Relaxed structures: P4/mbm Hf3Si2(111) on R-3m Ti5Al2C3(0001)

2 cells of Hf3Si2(111) on 15 of Ti5Al2C3(0001), with [01-1] along [41-50]; the film is strained by +3.4% and −3.0% in the plane and −0.1% along its normal. The learned potential PET-MAD placed the film on the substrate, for up to three pairs of terminations. DFT then relaxed up to 6 Å on each side of the interface, with the rest of the substrate held and the rest of the film rigid, and the same atoms of each slab alone.

The interface (30 Al, 45 C, 48 Hf, 32 Si and 75 Ti atoms), relaxed in r2SCAN+rVV10:
230
Lattice="-1.5305 7.9526 0 -15.3047 0 0 0 0 40.32" pbc="T T F"
Al -13.769 0.882 6.895
Al -10.708 0.882 6.895
Al -7.647 0.882 6.895
Al -4.586 0.882 6.895
Al -1.525 0.882 6.895
Al -15.299 3.533 6.895
Al -12.238 3.533 6.895
Al -9.177 3.533 6.895
Al -6.116 3.533 6.895
Al -3.055 3.533 6.895
Al -13.769 6.183 6.895
Al -10.708 6.183 6.895
Al -7.647 6.183 6.895
Al -4.586 6.183 6.895
Al -1.525 6.183 6.895
Ti -12.243 -0.001 9.124
Ti -9.182 -0.001 9.124
Ti -6.121 -0.001 9.124
Ti -3.06 -0.001 9.124
Ti 0.001 -0.001 9.124
Ti -13.773 2.65 9.124
Ti -10.712 2.65 9.124
Ti -7.652 2.65 9.124
Ti -4.59 2.65 9.124
Ti -1.53 2.65 9.124
Ti -15.304 5.301 9.124
Ti -12.243 5.301 9.124
Ti -9.182 5.301 9.124
Ti -6.121 5.301 9.124
Ti -3.06 5.301 9.124
C -15.304 1.766 10.285
C -12.243 1.766 10.285
C -9.182 1.766 10.285
C -6.121 1.766 10.285
C -3.06 1.766 10.285
C -13.773 4.417 10.285
C -10.712 4.417 10.285
C -7.651 4.417 10.285
C -4.59 4.417 10.285
C -1.529 4.417 10.285
C -15.304 7.068 10.285
C -12.243 7.068 10.285
C -9.182 7.068 10.285
C -6.121 7.068 10.285
C -3.06 7.068 10.285
Ti -13.773 0.883 11.428
Ti -10.712 0.883 11.428
Ti -7.652 0.883 11.428
Ti -4.591 0.883 11.428
Ti -1.53 0.883 11.428
Ti -15.304 3.534 11.428
Ti -12.243 3.534 11.428
Ti -9.182 3.534 11.428
Ti -6.121 3.534 11.428
Ti -3.06 3.534 11.428
Ti -13.773 6.185 11.428
Ti -10.713 6.185 11.428
Ti -7.651 6.185 11.428
Ti -4.591 6.185 11.428
Ti -1.53 6.185 11.428
Al -12.244 0 13.677
Al -9.183 0 13.677
Al -6.122 0 13.677
Al -3.061 0 13.677
Al 0 0 13.677
Al -13.774 2.651 13.677
Al -10.713 2.651 13.677
Al -7.652 2.651 13.677
Al -4.591 2.651 13.677
Al -1.53 2.651 13.677
Al -15.305 5.302 13.677
Al -12.244 5.302 13.677
Al -9.183 5.302 13.677
Al -6.122 5.302 13.677
Al -3.061 5.302 13.677
Ti -13.774 0.884 15.961
Ti -10.713 0.884 15.961
Ti -7.652 0.884 15.961
Ti -4.591 0.884 15.961
Ti -1.53 0.884 15.961
Ti -15.305 3.534 15.961
Ti -12.244 3.534 15.961
Ti -9.183 3.534 15.961
Ti -6.122 3.534 15.961
Ti -3.061 3.534 15.961
Ti -13.774 6.185 15.961
Ti -10.713 6.185 15.961
Ti -7.652 6.185 15.961
Ti -4.591 6.185 15.961
Ti -1.53 6.185 15.961
C -15.303 1.768 17.041
C -12.245 1.767 17.044
C -9.192 1.774 17.03
C -6.121 1.771 17.029
C -3.061 1.765 17.045
C -13.774 4.413 17.043
C -10.719 4.414 17.041
C -7.653 4.419 17.027
C -4.593 4.412 17.039
C -1.531 4.41 17.044
C -15.303 7.06 17.03
C -12.25 7.059 17.035
C -9.186 7.068 17.023
C -6.119 7.064 17.034
C -3.064 7.061 17.035
Ti -9.203 0.011 18.29
Ti -6.114 0.009 18.291
Ti -4.601 2.648 18.34
Ti -1.528 2.647 18.342
Ti -13.759 2.655 18.346
Ti -10.738 2.661 18.34
Ti -7.655 2.672 18.315
Ti -15.304 5.276 18.334
Ti -9.191 5.302 18.311
Ti -6.117 5.29 18.337
Ti -3.071 5.279 18.341
Ti -13.767 7.948 18.331
Ti -4.59 7.946 18.322
Ti -1.544 7.947 18.311
Ti -12.241 5.284 18.358
C -7.674 0.941 19.528
C -13.76 0.878 19.571
C -10.734 0.875 19.611
C -4.611 0.872 19.62
C -1.514 0.879 19.625
C -9.189 3.57 19.628
C -4.603 6.143 19.638
C -10.729 6.178 19.589
C -7.636 6.183 19.574
C -1.561 6.158 19.567
C -12.247 3.531 19.691
C -6.121 3.542 19.659
C -3.082 3.513 19.651
C -15.288 3.56 19.666
C -13.727 6.147 19.672
Ti -9.191 7.137 20.522
Ti -9.233 1.799 20.633
Ti -15.315 7.034 20.568
Ti -6.196 1.748 20.689
Ti -3.069 1.722 20.676
Ti -15.239 1.784 20.684
Ti -7.678 4.436 20.704
Ti -1.564 4.412 20.745
Ti -3.098 7.036 20.685
Ti -12.169 7.077 20.736
Ti -6.132 7.079 20.672
Ti -12.244 1.724 20.77
Ti -13.749 4.404 20.789
Ti -10.682 4.435 20.783
Ti -4.595 4.373 20.771
Si -7.721 7.948 22.539
Si -13.935 0.455 22.606
Si -9.039 5.898 22.586
Si -1.421 6.313 22.588
Si -10.808 2.547 22.876
Hf -8.732 0.572 23.031
Hf -1.215 0.857 23.03
Si -3.232 2.801 23.014
Hf -3.914 0.033 23.743
Hf -3.595 5.414 23.748
Hf -13.154 7.903 23.736
Hf -5.809 2.52 23.771
Hf -13.409 2.648 23.836
Hf -8.544 3.715 23.763
Hf -0.858 3.963 23.796
Hf -11.322 5.3 23.81
Si -6.254 5.224 24.283
Si -13.932 5.289 24.465
Hf -8.241 6.957 24.989
Hf -15.9 7.102 24.975
Si -7.804 1.604 25.344
Si -15.467 1.708 25.351
Si -10.903 7.542 25.354
Si -3.232 7.631 25.352
Hf -10.458 2.214 25.671
Hf -2.793 2.281 25.711
Si -12.446 4.015 26.004
Si -4.806 4.035 25.956
Hf -7.394 3.982 26.726
Hf -5.303 6.692 26.733
Hf -13.212 1.386 26.789
Hf -5.561 1.368 26.78
Hf -15.052 4.005 26.768
Hf -10.176 5.315 26.802
Hf -2.516 5.348 26.765
Hf -12.949 6.682 26.765
Si -15.533 6.668 27.543
Si -7.879 6.657 27.547
Hf -8.331 0.462 27.766
Hf -0.678 0.462 27.766
Si -10.939 1.063 28.213
Si -3.286 1.063 28.213
Si -9.434 3.03 28.226
Si -1.782 3.03 28.226
Hf -12.04 3.634 28.654
Hf -4.387 3.634 28.654
Si -14.046 5.396 28.951
Si -6.393 5.396 28.951
Hf -13.007 0.139 29.697
Hf -5.354 0.139 29.697
Hf -14.842 2.762 29.688
Hf -7.189 2.762 29.688
Hf -9.005 5.373 29.705
Hf -1.352 5.373 29.705
Hf -11.775 6.736 29.687
Hf -4.123 6.736 29.687
Si -7.961 0.096 30.448
Si -0.308 0.096 30.448
Hf -9.966 1.887 30.678
Hf -2.313 1.887 30.678
Si -12.584 2.465 31.099
Si -4.932 2.465 31.099
Si -11.053 4.446 31.14
Si -3.4 4.446 31.14
Hf -13.663 5.065 31.582
Hf -6.011 5.065 31.582
Si -15.699 6.811 32.109
Si -8.047 6.811 32.109
Hf -11.86 0.252 32.616
Hf -4.207 0.252 32.616
Hf -14.632 1.598 32.555
Hf -6.98 1.598 32.555
Hf -8.818 4.121 32.637
Hf -1.165 4.121 32.637
Hf -10.737 6.756 32.552
Hf -3.085 6.756 32.552
Si -9.57 1.509 33.415
Si -1.918 1.509 33.415
Hf -11.653 3.24 33.45
Hf -4 3.24 33.45

The strained slab of P4/mbm Hf3Si2(111) alone (48 Hf and 32 Si atoms), relaxed in r2SCAN+rVV10:
80
Lattice="-1.5305 7.9526 0 -15.3047 0 0 0 0 25.6" pbc="T T F"
Si -14.037 0.271 7.255
Si -6.385 0.27 7.255
Si -9.379 6.427 7.298
Si -1.727 6.427 7.298
Hf -8.902 0.907 7.843
Hf -1.25 0.907 7.843
Si -10.946 2.634 7.895
Si -3.293 2.634 7.895
Hf -11.743 0.005 8.68
Hf -4.091 0.005 8.68
Hf -13.542 2.513 8.717
Hf -5.89 2.513 8.717
Hf -8.692 3.99 8.696
Hf -1.04 3.99 8.696
Hf -11.333 5.31 8.717
Hf -3.681 5.31 8.717
Si -13.983 5.252 9.289
Si -6.33 5.252 9.289
Hf -15.971 7.061 9.807
Hf -8.318 7.061 9.807
Si -15.573 1.691 10.213
Si -7.921 1.691 10.213
Si -10.952 7.628 10.175
Si -3.3 7.628 10.176
Hf -10.537 2.272 10.643
Hf -2.885 2.272 10.643
Si -12.545 4.03 10.881
Si -4.893 4.03 10.881
Hf -15.14 4.013 11.639
Hf -7.488 4.013 11.639
Hf -10.242 5.349 11.645
Hf -2.59 5.349 11.645
Hf -13.011 6.724 11.63
Hf -5.359 6.724 11.63
Hf -13.305 1.385 11.662
Hf -5.653 1.385 11.662
Si -15.614 6.688 12.405
Si -7.962 6.688 12.405
Hf -8.422 0.484 12.648
Hf -0.77 0.484 12.648
Si -11.03 1.085 13.096
Si -3.378 1.085 13.096
Si -9.526 3.052 13.108
Si -1.874 3.052 13.108
Hf -12.131 3.656 13.537
Hf -4.479 3.656 13.537
Si -14.138 5.418 13.834
Si -6.485 5.418 13.834
Hf -13.098 0.16 14.579
Hf -5.446 0.16 14.579
Hf -14.933 2.784 14.57
Hf -7.281 2.784 14.57
Hf -9.097 5.395 14.588
Hf -1.444 5.395 14.588
Hf -11.867 6.758 14.569
Hf -4.214 6.758 14.569
Si -8.052 0.118 15.331
Si -0.4 0.118 15.331
Hf -10.058 1.909 15.56
Hf -2.405 1.909 15.56
Si -12.676 2.487 15.982
Si -5.023 2.487 15.982
Si -11.144 4.468 16.023
Si -3.492 4.468 16.023
Hf -13.755 5.087 16.464
Hf -6.103 5.087 16.464
Si -15.791 6.832 16.991
Si -8.139 6.832 16.991
Hf -14.724 1.62 17.437
Hf -7.072 1.62 17.437
Hf -10.829 6.778 17.434
Hf -3.177 6.778 17.434
Hf -11.952 0.274 17.499
Hf -4.299 0.274 17.499
Hf -8.909 4.143 17.519
Hf -1.257 4.143 17.519
Si -9.662 1.531 18.298
Si -2.01 1.531 18.298
Hf -11.744 3.262 18.333
Hf -4.092 3.262 18.333

The interface (30 Al, 45 C, 48 Hf, 32 Si and 75 Ti atoms), relaxed in r2SCAN+rVV10:
230
Lattice="-1.5305 7.9526 0 -15.3047 0 0 0 0 40.32" pbc="T T F"
Al -13.769 0.882 6.743
Al -10.708 0.882 6.743
Al -7.647 0.882 6.743
Al -4.586 0.882 6.743
Al -1.525 0.882 6.743
Al -15.299 3.533 6.743
Al -12.238 3.533 6.743
Al -9.177 3.533 6.743
Al -6.116 3.533 6.743
Al -3.055 3.533 6.743
Al -13.769 6.183 6.743
Al -10.708 6.183 6.743
Al -7.647 6.183 6.743
Al -4.586 6.183 6.743
Al -1.525 6.183 6.743
Ti -12.243 -0.001 8.973
Ti -9.182 -0.001 8.973
Ti -6.121 -0.001 8.973
Ti -3.06 -0.001 8.973
Ti 0.001 -0.001 8.973
Ti -13.773 2.65 8.973
Ti -10.712 2.65 8.973
Ti -7.652 2.65 8.973
Ti -4.59 2.65 8.973
Ti -1.53 2.65 8.973
Ti -15.304 5.301 8.973
Ti -12.243 5.301 8.973
Ti -9.182 5.301 8.973
Ti -6.121 5.301 8.973
Ti -3.06 5.301 8.973
C -15.304 1.766 10.134
C -12.243 1.766 10.134
C -9.182 1.766 10.134
C -6.121 1.766 10.134
C -3.06 1.766 10.134
C -13.773 4.417 10.134
C -10.712 4.417 10.134
C -7.651 4.417 10.134
C -4.59 4.417 10.134
C -1.529 4.417 10.134
C -15.304 7.068 10.134
C -12.243 7.068 10.134
C -9.182 7.068 10.134
C -6.121 7.068 10.134
C -3.06 7.068 10.134
Ti -13.773 0.883 11.277
Ti -10.712 0.883 11.277
Ti -7.652 0.883 11.277
Ti -4.591 0.883 11.277
Ti -1.53 0.883 11.277
Ti -15.304 3.534 11.277
Ti -12.243 3.534 11.277
Ti -9.182 3.534 11.277
Ti -6.121 3.534 11.277
Ti -3.06 3.534 11.277
Ti -13.773 6.185 11.277
Ti -10.713 6.185 11.277
Ti -7.651 6.185 11.277
Ti -4.591 6.185 11.277
Ti -1.53 6.185 11.277
Al -12.244 0 13.526
Al -9.183 0 13.526
Al -6.122 0 13.526
Al -3.061 0 13.526
Al 0 0 13.526
Al -13.774 2.651 13.526
Al -10.713 2.651 13.526
Al -7.652 2.651 13.526
Al -4.591 2.651 13.526
Al -1.53 2.651 13.526
Al -15.305 5.302 13.526
Al -12.244 5.302 13.526
Al -9.183 5.302 13.526
Al -6.122 5.302 13.526
Al -3.061 5.302 13.526
Ti -13.774 0.884 15.809
Ti -10.713 0.884 15.809
Ti -7.652 0.884 15.809
Ti -4.591 0.884 15.809
Ti -1.53 0.884 15.809
Ti -15.305 3.534 15.809
Ti -12.244 3.534 15.809
Ti -9.183 3.534 15.809
Ti -6.122 3.534 15.809
Ti -3.061 3.534 15.809
Ti -13.774 6.185 15.809
Ti -10.713 6.185 15.809
Ti -7.652 6.185 15.809
Ti -4.591 6.185 15.809
Ti -1.53 6.185 15.809
C -15.306 1.763 16.89
C -12.245 1.762 16.89
C -9.186 1.76 16.887
C -6.128 1.76 16.88
C -3.063 1.762 16.876
C -13.775 4.414 16.887
C -10.713 4.417 16.883
C -7.657 4.416 16.88
C -4.599 4.416 16.874
C -1.532 4.412 16.877
C -15.308 7.067 16.888
C -12.244 7.069 16.894
C -9.188 7.071 16.892
C -6.128 7.071 16.882
C -3.062 7.069 16.878
Ti -3.068 5.295 18.14
Ti -9.189 0 18.198
Ti -6.131 0.002 18.191
Ti -3.07 0.011 18.171
Ti -13.775 2.642 18.179
Ti -10.718 2.641 18.18
Ti -7.657 2.641 18.183
Ti -4.594 2.64 18.158
Ti -1.544 2.637 18.173
Ti -15.315 5.301 18.168
Ti -12.247 5.302 18.174
Ti -9.165 5.315 18.174
Ti -6.147 5.314 18.151
Ti -13.784 7.949 18.194
Ti -16.832 7.95 18.189
C -15.33 3.51 19.438
C -9.154 3.514 19.417
C -6.148 3.516 19.421
C -3.085 3.518 19.426
C -4.607 6.212 19.409
C -13.773 0.862 19.505
C -10.738 0.869 19.506
C -7.642 0.88 19.547
C -4.597 0.89 19.46
C -1.533 0.863 19.51
C -12.231 3.54 19.503
C -13.799 6.175 19.46
C -10.703 6.234 19.47
C -7.668 6.205 19.486
C -1.534 6.202 19.455
Ti -4.674 4.455 20.412
Ti -13.826 4.399 20.506
Ti -1.592 4.419 20.484
Ti -10.61 4.474 20.454
Ti -3.081 6.996 20.507
Ti -6.123 7.084 20.54
Ti -9.215 1.739 20.56
Ti -15.307 1.774 20.557
Ti -12.273 1.766 20.579
Ti -6.065 1.791 20.571
Ti -3.07 1.754 20.582
Ti -7.612 4.425 20.569
Ti -15.3 7.04 20.612
Ti -12.292 7.027 20.578
Ti -9.177 7.081 20.625
Si -1.478 2.861 22.35
Si -9.213 3.414 22.368
Si -6.034 5.501 22.603
Hf -11.812 3.887 22.743
Si -13.766 5.791 22.681
Hf -3.869 3.794 22.793
Hf -4.906 0.4 23.403
Hf -14.424 2.994 23.427
Hf -6.829 2.97 23.4
Hf -16.359 5.51 23.436
Hf -3.798 6.886 23.438
Hf -12.576 0.425 23.455
Hf -8.621 5.648 23.479
Hf -11.412 6.968 23.485
Si -15.219 0.302 23.938
Si -7.571 0.358 23.916
Hf -9.623 2.067 24.578
Hf -1.971 1.996 24.681
Si -4.591 2.637 25.005
Si -12.219 2.671 25.019
Si -10.668 4.705 25.003
Si -3.017 4.693 25.068
Hf -5.665 5.257 25.339
Hf -13.308 5.269 25.371
Si -15.323 7.03 25.615
Si -7.655 7.062 25.622
Hf -11.496 0.393 26.398
Hf -3.857 0.393 26.429
Hf -14.289 1.745 26.387
Hf -6.648 1.751 26.388
Hf -16.08 4.371 26.448
Hf -8.423 4.381 26.413
Hf -10.253 7.023 26.389
Hf -2.603 7.037 26.376
Si -9.223 1.731 27.168
Si -1.564 1.729 27.214
Hf -11.201 3.502 27.438
Hf -3.559 3.482 27.446
Si -13.787 4.07 27.854
Si -6.135 4.07 27.854
Si -12.283 6.037 27.867
Si -4.631 6.037 27.867
Hf -14.887 6.641 28.311
Hf -7.235 6.641 28.311
Si -15.368 0.448 28.586
Si -7.715 0.448 28.586
Hf -10.327 0.426 29.342
Hf -2.675 0.426 29.342
Hf -13.093 1.791 29.327
Hf -5.44 1.791 29.327
Hf -15.855 3.148 29.326
Hf -8.203 3.148 29.326
Hf -10.034 5.766 29.311
Hf -2.381 5.766 29.311
Si -10.814 3.115 30.078
Si -3.162 3.115 30.078
Hf -12.821 4.897 30.325
Hf -5.169 4.897 30.325
Si -15.437 5.452 30.756
Si -7.784 5.452 30.756
Si -13.899 7.46 30.817
Si -6.247 7.46 30.817
Hf -14.996 0.127 31.223
Hf -7.344 0.127 31.223
Si -9.39 1.89 31.687
Si -1.738 1.89 31.687
Hf -12.034 1.838 32.189
Hf -4.381 1.838 32.189
Hf -14.722 3.222 32.245
Hf -7.069 3.222 32.245
Hf -9.873 4.611 32.23
Hf -2.22 4.611 32.23
Hf -11.631 7.154 32.341
Hf -3.978 7.154 32.341
Si -12.48 4.466 33.047
Si -4.828 4.466 33.047
Hf -14.486 6.267 33.15
Hf -6.833 6.267 33.15
Si -9.313 6.878 33.595
Si -1.661 6.878 33.595

The strained slab of P4/mbm Hf3Si2(111) alone (48 Hf and 32 Si atoms), relaxed in r2SCAN+rVV10:
80
Lattice="-1.5305 7.9526 0 -15.3047 0 0 0 0 25.6" pbc="T T F"
Si -9.33 3.311 7.079
Si -1.677 3.311 7.079
Hf -11.81 3.942 7.536
Hf -4.158 3.942 7.536
Si -13.803 5.736 7.618
Si -6.151 5.736 7.619
Hf -14.63 3.041 8.404
Hf -6.978 3.041 8.404
Hf -8.744 5.584 8.45
Hf -1.092 5.584 8.449
Hf -12.691 0.387 8.497
Hf -5.039 0.387 8.497
Hf -11.55 6.964 8.45
Hf -3.898 6.964 8.45
Si -15.339 0.348 8.991
Si -7.686 0.348 8.991
Hf -9.73 2.124 9.459
Hf -2.078 2.124 9.46
Si -12.331 2.732 9.86
Si -4.678 2.732 9.86
Si -10.793 4.713 9.918
Si -3.141 4.713 9.918
Hf -13.408 5.299 10.342
Hf -5.755 5.299 10.342
Si -15.423 7.057 10.597
Si -7.77 7.057 10.597
Hf -11.593 0.433 11.328
Hf -3.94 0.433 11.328
Hf -14.359 1.793 11.324
Hf -6.707 1.793 11.324
Hf -10.366 7.027 11.326
Hf -2.713 7.027 11.326
Hf -8.531 4.403 11.353
Hf -0.879 4.404 11.353
Si -9.311 1.758 12.079
Si -1.659 1.758 12.079
Hf -11.312 3.512 12.36
Hf -3.659 3.512 12.36
Si -13.901 4.105 12.79
Si -6.248 4.105 12.79
Si -12.397 6.073 12.802
Si -4.744 6.073 12.802
Hf -15.001 6.676 13.246
Hf -7.348 6.676 13.246
Si -7.829 0.484 13.521
Si -0.176 0.484 13.521
Hf -10.147 5.802 14.246
Hf -2.495 5.802 14.246
Hf -10.441 0.462 14.277
Hf -2.788 0.462 14.277
Hf -13.206 1.827 14.263
Hf -5.554 1.827 14.263
Hf -8.316 3.184 14.262
Hf -0.664 3.184 14.262
Si -10.927 3.151 15.014
Si -3.275 3.151 15.014
Hf -12.934 4.933 15.26
Hf -5.282 4.933 15.26
Si -15.55 5.488 15.691
Si -7.898 5.488 15.691
Si -14.012 7.495 15.752
Si -6.36 7.495 15.752
Hf -15.11 0.162 16.158
Hf -7.457 0.162 16.158
Si -9.504 1.926 16.622
Si -1.851 1.926 16.622
Hf -12.147 1.873 17.125
Hf -4.495 1.873 17.125
Hf -14.835 3.258 17.181
Hf -7.183 3.258 17.181
Hf -9.986 4.646 17.165
Hf -2.334 4.646 17.165
Hf -11.744 7.189 17.276
Hf -4.092 7.189 17.276
Si -12.593 4.501 17.983
Si -4.941 4.501 17.983
Hf -14.599 6.302 18.085
Hf -6.947 6.302 18.085
Si -9.426 6.913 18.531
Si -1.774 6.913 18.531

The interface (30 Al, 45 C, 48 Hf, 32 Si and 75 Ti atoms), relaxed in r2SCAN+rVV10:
230
Lattice="-1.5305 7.9526 0 -15.3047 0 0 0 0 40.32" pbc="T T F"
Al -13.769 0.882 6.791
Al -10.708 0.882 6.791
Al -7.647 0.882 6.791
Al -4.586 0.882 6.791
Al -1.525 0.882 6.791
Al -15.299 3.533 6.791
Al -12.238 3.533 6.791
Al -9.177 3.533 6.791
Al -6.116 3.533 6.791
Al -3.055 3.533 6.791
Al -13.769 6.183 6.791
Al -10.708 6.183 6.791
Al -7.647 6.183 6.791
Al -4.586 6.183 6.791
Al -1.525 6.183 6.791
Ti -12.243 -0.001 9.021
Ti -9.182 -0.001 9.021
Ti -6.121 -0.001 9.021
Ti -3.06 -0.001 9.021
Ti 0.001 -0.001 9.021
Ti -13.773 2.65 9.021
Ti -10.712 2.65 9.021
Ti -7.652 2.65 9.021
Ti -4.59 2.65 9.021
Ti -1.53 2.65 9.021
Ti -15.304 5.301 9.021
Ti -12.243 5.301 9.021
Ti -9.182 5.301 9.021
Ti -6.121 5.301 9.021
Ti -3.06 5.301 9.021
C -15.304 1.766 10.182
C -12.243 1.766 10.182
C -9.182 1.766 10.182
C -6.121 1.766 10.182
C -3.06 1.766 10.182
C -13.773 4.417 10.182
C -10.712 4.417 10.182
C -7.651 4.417 10.182
C -4.59 4.417 10.182
C -1.529 4.417 10.182
C -15.304 7.068 10.182
C -12.243 7.068 10.182
C -9.182 7.068 10.182
C -6.121 7.068 10.182
C -3.06 7.068 10.182
Ti -13.773 0.883 11.325
Ti -10.712 0.883 11.325
Ti -7.652 0.883 11.325
Ti -4.591 0.883 11.325
Ti -1.53 0.883 11.325
Ti -15.304 3.534 11.325
Ti -12.243 3.534 11.325
Ti -9.182 3.534 11.325
Ti -6.121 3.534 11.325
Ti -3.06 3.534 11.325
Ti -13.773 6.185 11.325
Ti -10.713 6.185 11.325
Ti -7.651 6.185 11.325
Ti -4.591 6.185 11.325
Ti -1.53 6.185 11.325
Al -12.244 0 13.574
Al -9.183 0 13.574
Al -6.122 0 13.574
Al -3.061 0 13.574
Al 0 0 13.574
Al -13.774 2.651 13.574
Al -10.713 2.651 13.574
Al -7.652 2.651 13.574
Al -4.591 2.651 13.574
Al -1.53 2.651 13.574
Al -15.305 5.302 13.574
Al -12.244 5.302 13.574
Al -9.183 5.302 13.574
Al -6.122 5.302 13.574
Al -3.061 5.302 13.574
Ti -13.774 0.884 15.857
Ti -10.713 0.884 15.857
Ti -7.652 0.884 15.857
Ti -4.591 0.884 15.857
Ti -1.53 0.884 15.857
Ti -15.305 3.534 15.857
Ti -12.244 3.534 15.857
Ti -9.183 3.534 15.857
Ti -6.122 3.534 15.857
Ti -3.061 3.534 15.857
Ti -13.774 6.185 15.857
Ti -10.713 6.185 15.857
Ti -7.652 6.185 15.857
Ti -4.591 6.185 15.857
Ti -1.53 6.185 15.857
C -15.305 1.765 16.94
C -12.243 1.765 16.937
C -9.185 1.768 16.942
C -6.128 1.77 16.937
C -3.056 1.768 16.934
C -13.771 4.407 16.933
C -10.712 4.413 16.938
C -7.66 4.411 16.93
C -4.593 4.409 16.92
C -1.527 4.405 16.93
C -15.308 7.065 16.928
C -12.24 7.069 16.934
C -9.182 7.072 16.937
C -6.123 7.072 16.924
C -3.059 7.065 16.927
Ti -9.174 0.011 18.238
Ti -6.128 0.017 18.219
Ti -3.046 0.019 18.213
Ti -0.018 0.011 18.226
Ti -13.781 2.642 18.247
Ti -4.586 2.645 18.223
Ti -1.521 2.635 18.248
Ti -10.712 2.656 18.246
Ti -15.303 5.266 18.207
Ti -12.237 5.297 18.22
Ti -9.195 5.301 18.23
Ti -6.126 5.288 18.186
Ti -3.053 5.28 18.201
Ti -13.775 7.95 18.203
Ti -7.659 2.648 18.251
C -4.562 6.16 19.427
C -13.8 0.877 19.529
C -10.694 0.906 19.523
C -4.586 0.906 19.497
C -12.234 3.523 19.528
C -6.134 3.538 19.507
C -3.047 3.518 19.506
C -1.567 6.148 19.481
C -13.774 6.176 19.461
C -10.693 6.183 19.508
C -7.657 6.194 19.471
C -7.65 0.915 19.587
C -1.524 0.879 19.566
C -15.294 3.509 19.566
C -9.189 3.534 19.585
Ti -6.044 7.04 20.448
Ti -4.592 4.393 20.541
Ti -15.383 6.988 20.461
Ti -12.238 7.068 20.547
Ti -12.253 1.708 20.593
Ti -3.067 1.785 20.64
Ti -13.725 4.444 20.584
Ti -1.525 4.381 20.627
Ti -7.658 4.488 20.561
Ti -3.095 7.03 20.605
Ti -9.166 7.077 20.62
Ti -15.317 1.754 20.706
Ti -9.199 1.779 20.681
Ti -6.074 1.809 20.653
Ti -10.745 4.442 20.664
Si -12.328 5.54 22.602
Si -4.786 5.867 22.605
Hf -14.288 7.396 22.685
Hf -6.99 7.577 22.715
Si -1.581 2.836 22.812
Hf -12.012 2.91 23.344
Hf -4.345 2.99 23.298
Hf -2.158 5.752 23.3
Hf -10.055 0.291 23.358
Hf -2.459 0.342 23.359
Hf -14.704 4.375 23.4
Hf -6.981 4.415 23.372
Hf -9.753 5.753 23.381
Si -9.325 3.013 23.58
Hf -14.95 1.283 24.239
Hf -7.304 1.301 24.336
Si -12.367 0.714 24.891
Si -4.692 0.77 24.886
Si -15.471 6.654 24.869
Si -7.808 6.642 24.961
Hf -12.814 6.087 25.256
Hf -5.183 6.096 25.267
Si -10.816 4.285 25.477
Si -3.154 4.333 25.464
Hf -10.321 1.655 26.223
Hf -2.672 1.676 26.245
Hf -13.131 3.016 26.215
Hf -8.235 4.307 26.211
Hf -2.43 7.032 26.219
Hf -5.458 3.025 26.252
Hf -15.883 4.381 26.264
Hf -10.071 6.984 26.267
Si -15.393 1.692 26.931
Si -7.734 1.67 26.975
Hf -14.95 7.868 27.29
Hf -7.279 7.884 27.308
Si -13.852 5.309 27.721
Si -6.204 5.303 27.715
Si -12.344 7.298 27.709
Si -4.684 7.297 27.709
Hf -11.26 4.74 28.149
Hf -3.607 4.74 28.149
Si -9.256 2.974 28.398
Si -1.603 2.974 28.398
Hf -8.772 0.282 29.182
Hf -1.12 0.282 29.182
Hf -11.529 1.636 29.151
Hf -3.877 1.636 29.151
Hf -14.294 2.991 29.172
Hf -6.642 2.991 29.172
Hf -16.118 5.615 29.151
Hf -8.465 5.615 29.151
Si -13.806 0.301 29.929
Si -6.153 0.301 29.929
Hf -13.328 6.486 30.154
Hf -5.675 6.486 30.154
Si -12.245 3.912 30.625
Si -4.592 3.912 30.625
Si -10.714 5.917 30.619
Si -3.062 5.917 30.619
Hf -9.591 3.305 30.994
Hf -1.938 3.305 30.994
Si -15.228 1.511 31.522
Si -7.575 1.511 31.522
Hf -12.57 1.597 32.079
Hf -4.918 1.597 32.079
Hf -16.302 6.728 32.088
Hf -8.649 6.728 32.088
Hf -9.915 0.24 32.191
Hf -2.262 0.24 32.191
Hf -14.505 4.207 32.157
Hf -6.853 4.207 32.157
Si -13.696 6.83 32.872
Si -6.043 6.83 32.872
Hf -11.672 5.061 32.998
Hf -4.02 5.061 32.998
Si -10.577 2.628 33.515
Si -2.924 2.628 33.515
Si -9.15 4.467 33.531
Si -1.498 4.467 33.531
